Relaxed structures: Fm-3m Mg2Si(110) on C2/c SrAl4O7(001)

2 cells of Mg2Si(110) on 1 of SrAl4O7(001), with [1-12] along [1-10]; the film is strained by +2.9% and +0.8% in the plane and −0.7% along its normal. The learned potential PET-MAD placed the film on the substrate, for up to three pairs of terminations. DFT then relaxed up to 6 Å on each side of the interface, with the rest of the substrate held and the rest of the film rigid, and the same atoms of each slab alone.

The interface (28 Al, 40 Mg, 49 O, 20 Si and 7 Sr atoms), relaxed in r2SCAN+rVV10:
144
Lattice="7.9122 0 0 2.7804 7.4076 0 0 0 53.76" pbc="T T F"
O 5.513 3.321 7.236
O 0.532 1.314 7.395
O 4.461 6.036 7.752
O 9.415 6.733 7.83
Sr 5.153 1.319 8.005
Al 3.205 7.108 8.038
Al 1.596 2.304 8.192
Al 5.341 4.657 8.252
O 1.522 3.929 8.6
Al 8.683 5.45 8.653
O 6.952 5.383 8.886
O 2.767 1.572 9.237
O 4.817 4.062 9.89
O 3.344 7.302 9.933
O 6.145 1.507 10.337
Al 2.119 0.539 10.524
O 8.833 5.983 10.489
Al 7.032 5.622 10.653
Al 6.975 0.094 10.837
Sr 2.61 3.799 10.842
Al 5.638 3.017 11.004
O 6.074 6.898 11.242
O 6.924 4.131 11.611
O 1.726 1.633 11.857
O 4.561 2.734 12.362
O 7.341 0.217 12.625
O 2.946 4.882 13.009
Al 0.644 1.4 13.203
Sr 3.811 0.555 13.441
Al 7.205 4.337 13.364
O 8.051 5.855 13.441
Al 9.769 6.114 13.519
Al 4.132 3.816 13.679
O 7.976 2.885 13.873
O 5.666 4.538 14.258
O 1.507 0.618 14.521
O 3.533 2.873 15.02
O 10.066 6.361 15.283
O 4.976 0.606 15.668
Al 3.688 7.082 15.862
Al 5.962 4.785 16.022
Sr 1.229 2.936 16.1
O 7.681 5.043 16.1
Al 8.527 6.562 16.177
Al 4.395 2.091 16.338
O 4.874 6.017 16.532
O 5.61 3.274 16.916
O 0.478 0.757 17.18
O 3.302 1.861 17.679
O 8.862 6.752 17.942
O 1.686 4.009 18.327
Al 7.297 0.527 18.521
Al 5.945 3.464 18.681
O 6.791 4.983 18.759
Al 8.51 5.241 18.836
Sr 5.331 7.09 18.759
Al 2.872 2.943 18.997
O 6.716 2.012 19.19
O 4.406 3.665 19.575
O 3.038 7.141 19.816
O 2.297 1.996 20.349
O 8.786 5.52 20.608
O 6.464 7.146 21.129
Al 2.424 6.216 21.164
Al 4.704 3.946 21.304
Sr 7.873 2.068 21.39
O 6.39 4.251 21.539
Al 7.317 5.727 21.63
Al 3.137 1.272 21.724
O 3.615 5.157 21.828
O 4.38 2.473 22.237
O 9.979 7.312 22.473
O 2.026 1.12 23.088
O 8.507 3.379 23.28
O 7.72 5.934 23.402
Sr 4.235 6.24 23.925
Al 8.968 7.179 23.895
Al 4.763 2.646 23.996
Al 1.694 2.445 24.236
Al 7.453 4.35 24.25
O 5.561 1.244 24.443
O 5.693 4.107 24.436
O 3.261 2.97 24.834
O 9.951 6.617 25.257
Si 8.323 3.25 26.489
Mg 0.26 0.38 26.565
Mg 5.737 4.308 26.564
Mg 8.52 6.1 26.607
Mg 3.056 2.242 26.682
Si 5.756 6.972 26.687
Mg 6.956 2.325 28.743
Mg 4.301 0.448 28.837
Si 4.388 3.274 28.757
Mg 1.784 4.206 28.772
Mg 4.439 6.072 28.821
Si 9.713 6.977 28.856
Mg 0.366 0.496 31.032
Mg 3.033 2.331 31.004
Si 8.328 3.266 30.977
Mg 5.713 4.198 31.003
Mg 8.369 6.04 31.037
Si 5.757 6.968 31.061
Mg 4.317 0.488 33.236
Mg 6.99 2.34 33.236
Si 4.371 3.266 33.236
Mg 1.751 4.192 33.236
Mg 4.424 6.044 33.236
Si 9.717 6.97 33.236
Mg 0.361 0.488 35.456
Mg 3.034 2.34 35.456
Si 8.327 3.266 35.456
Mg 5.707 4.192 35.456
Mg 8.38 6.044 35.456
Si 5.761 6.97 35.456
Mg 4.317 0.488 37.676
Mg 6.99 2.34 37.676
Si 4.371 3.266 37.676
Mg 1.751 4.192 37.676
Mg 4.424 6.044 37.676
Si 9.717 6.97 37.676
Mg 0.361 0.488 39.896
Mg 3.034 2.34 39.896
Si 8.327 3.266 39.896
Mg 5.707 4.192 39.896
Mg 8.38 6.044 39.896
Si 5.761 6.97 39.896
Mg 4.317 0.488 42.115
Mg 6.99 2.34 42.115
Si 4.371 3.266 42.115
Mg 1.751 4.192 42.115
Mg 4.424 6.044 42.115
Si 9.717 6.97 42.115
Mg 0.345 0.475 44.343
Mg 3.049 2.348 44.343
Mg 5.691 4.179 44.343
Mg 8.395 6.051 44.343
Si 8.328 3.266 44.384
Si 5.762 6.97 44.384
Mg 4.447 0.573 46.438
Mg 6.856 2.243 46.436
Mg 1.881 4.277 46.438
Mg 4.29 5.947 46.436
Si 4.368 3.259 46.545
Si 9.715 6.963 46.545

The strained slab of Fm-3m Mg2Si(110) alone (40 Mg and 20 Si atoms), relaxed in r2SCAN+rVV10:
60
Lattice="7.9122 0 0 2.7804 7.4076 0 0 0 33.6" pbc="T T F"
Si 8.32 3.272 6.822
Si 5.754 6.976 6.822
Mg 0.487 0.586 6.921
Mg 2.894 2.254 6.922
Mg 5.834 4.29 6.922
Mg 8.241 5.958 6.921
Mg 4.292 0.483 9.031
Mg 7.001 2.359 9.032
Si 4.364 3.273 8.979
Mg 1.726 4.187 9.031
Mg 4.435 6.063 9.032
Si 9.71 6.977 8.979
Mg 0.363 0.503 11.243
Mg 3.017 2.342 11.242
Mg 5.709 4.207 11.243
Mg 8.363 6.045 11.242
Si 8.319 3.274 11.263
Si 5.753 6.978 11.263
Mg 4.308 0.498 13.459
Mg 6.981 2.35 13.459
Si 4.362 3.276 13.459
Mg 1.742 4.202 13.459
Mg 4.415 6.053 13.459
Si 9.708 6.979 13.459
Mg 0.352 0.498 15.679
Mg 3.025 2.35 15.679
Si 8.318 3.276 15.679
Mg 5.698 4.202 15.679
Mg 8.371 6.053 15.679
Si 5.752 6.979 15.679
Mg 4.308 0.498 17.899
Mg 6.981 2.35 17.899
Si 4.362 3.276 17.899
Mg 1.742 4.202 17.899
Mg 4.415 6.053 17.899
Si 9.708 6.979 17.899
Mg 0.352 0.498 20.119
Mg 3.025 2.35 20.119
Si 8.318 3.276 20.119
Mg 5.698 4.202 20.119
Mg 8.371 6.053 20.119
Si 5.752 6.979 20.119
Mg 4.308 0.498 22.338
Mg 6.981 2.35 22.338
Si 4.362 3.276 22.338
Mg 1.742 4.202 22.338
Mg 4.415 6.053 22.338
Si 9.708 6.979 22.338
Mg 0.336 0.485 24.566
Mg 3.04 2.357 24.566
Si 8.319 3.275 24.607
Mg 5.682 4.189 24.566
Mg 8.386 6.061 24.566
Si 5.753 6.979 24.607
Mg 4.438 0.583 26.661
Mg 6.847 2.252 26.659
Mg 1.872 4.286 26.661
Mg 4.281 5.956 26.659
Si 4.359 3.269 26.768
Si 9.706 6.973 26.768
